Relaxed structures from a DFT study of the Σ3 (44-5)/(-2-27)[1-10] asymmetric tilt grain boundary in bcc W

They can include metastable forms and reference structures, such as a clean host or a free molecule. Learned potentials proposed many of the starting structures, and made any amorphous part.

One form of the boundary (W133), relaxed in r2SCAN:
133
Lattice="4.4816 0 0 2.2408 16.9178 0.0114 2.2408 -0.3716 28.1461" pbc="T T T"
W 0 0 0
W 4.482 10.39 0.212
W 2.241 3.856 0.414
W 2.241 14.249 0.639
W 4.482 7.716 0.835
W 2.241 1.183 1.051
W 2.241 11.58 1.269
W 4.482 5.043 1.461
W 4.482 15.429 1.692
W 2.241 8.908 1.892
W 4.482 2.366 2.091
W 4.482 12.759 2.322
W 2.241 6.239 2.507
W 6.722 16.615 2.736
W 4.482 10.091 2.943
W 2.241 3.564 3.136
W 2.241 13.945 3.374
W 4.482 7.428 3.55
W 2.241 0.89 3.778
W 2.241 11.272 3.997
W 4.482 4.765 4.149
W 4.482 15.132 4.42
W 2.241 8.601 4.618
W 4.482 2.093 4.803
W 4.482 12.462 5.049
W 2.241 5.938 5.256
W 6.722 16.332 5.458
W 4.482 9.804 5.66
W 2.241 3.255 5.859
W 6.722 13.645 6.084
W 4.482 7.193 6.279
W 2.241 0.543 6.529
W 2.241 10.947 6.719
W 4.482 4.696 6.846
W 4.482 14.77 7.183
W 2.241 8.292 7.325
W 4.482 2.244 7.523
W 4.482 12.085 7.827
W 6.722 16.619 8.18
W 2.241 4.519 8.317
W 4.482 9.399 8.46
W 6.722 14.022 8.801
W 2.241 1.873 8.958
W 4.482 6.698 9.059
W 6.722 11.392 9.411
W 4.482 16.121 9.598
W 4.482 3.978 9.747
W 2.241 8.752 10.017
W 4.482 13.471 10.219
W 4.482 1.284 10.427
W 2.241 6.085 10.52
W 4.482 10.811 10.844
W 6.722 15.523 11.073
W 2.241 3.387 11.226
W 4.482 8.134 11.419
W 6.722 12.861 11.705
W 2.241 0.704 11.874
W 4.482 5.47 12.042
W 6.722 10.199 12.318
W 4.482 14.945 12.523
W 4.482 2.801 12.69
W 2.241 7.539 12.898
W 4.482 12.273 13.156
W 4.482 0.118 13.345
W 2.241 4.889 13.496
W 4.482 9.609 13.775
W 6.722 14.353 13.996
W 2.241 2.212 14.15
W 4.482 6.956 14.371
W 6.722 11.677 14.65
W 4.482 16.447 14.801
W 4.482 4.293 14.99
W 6.722 9.026 15.249
W 4.482 13.764 15.457
W 4.482 1.62 15.623
W 2.241 6.366 15.828
W 4.482 11.095 16.104
W 6.722 15.861 16.272
W 2.241 3.704 16.441
W 4.482 8.431 16.728
W 6.722 13.178 16.92
W 2.241 1.042 17.073
W 4.482 5.754 17.302
W 6.722 10.48 17.627
W 4.482 15.281 17.72
W 4.482 3.094 17.927
W 6.722 7.813 18.13
W 4.482 12.587 18.4
W 4.482 0.444 18.548
W 2.241 5.173 18.735
W 4.482 9.867 19.088
W 6.722 14.692 19.188
W 2.241 2.543 19.345
W 4.482 7.166 19.687
W 6.722 12.046 19.829
W 2.241 -0.054 19.967
W 4.482 4.48 20.32
W 4.482 14.321 20.623
W 6.722 8.273 20.821
W 4.482 1.795 20.963
W 4.482 11.869 21.3
W 6.722 5.618 21.427
W 6.722 16.022 21.618
W 4.482 9.372 21.867
W 2.241 2.92 22.063
W 6.722 13.31 22.288
W 4.482 6.761 22.486
W 2.241 0.233 22.689
W 6.722 10.627 22.89
W 4.482 4.103 23.097
W 4.482 14.472 23.343
W 6.722 7.964 23.528
W 4.482 1.433 23.727
W 4.482 11.8 23.997
W 6.722 5.294 24.149
W 6.722 15.675 24.368
W 4.482 9.137 24.597
W 6.722 2.62 24.773
W 6.722 13.001 25.01
W 4.482 6.474 25.204
W 2.241 -0.05 25.41
W 6.722 10.326 25.64
W 4.482 3.806 25.824
W 4.482 14.199 26.055
W 6.722 7.657 26.254
W 4.482 1.136 26.455
W 4.482 11.522 26.686
W 6.722 4.986 26.878
W 6.722 15.382 27.095
W 4.482 8.849 27.311
W 6.722 2.316 27.508
W 6.722 12.709 27.733
W 4.482 6.175 27.934
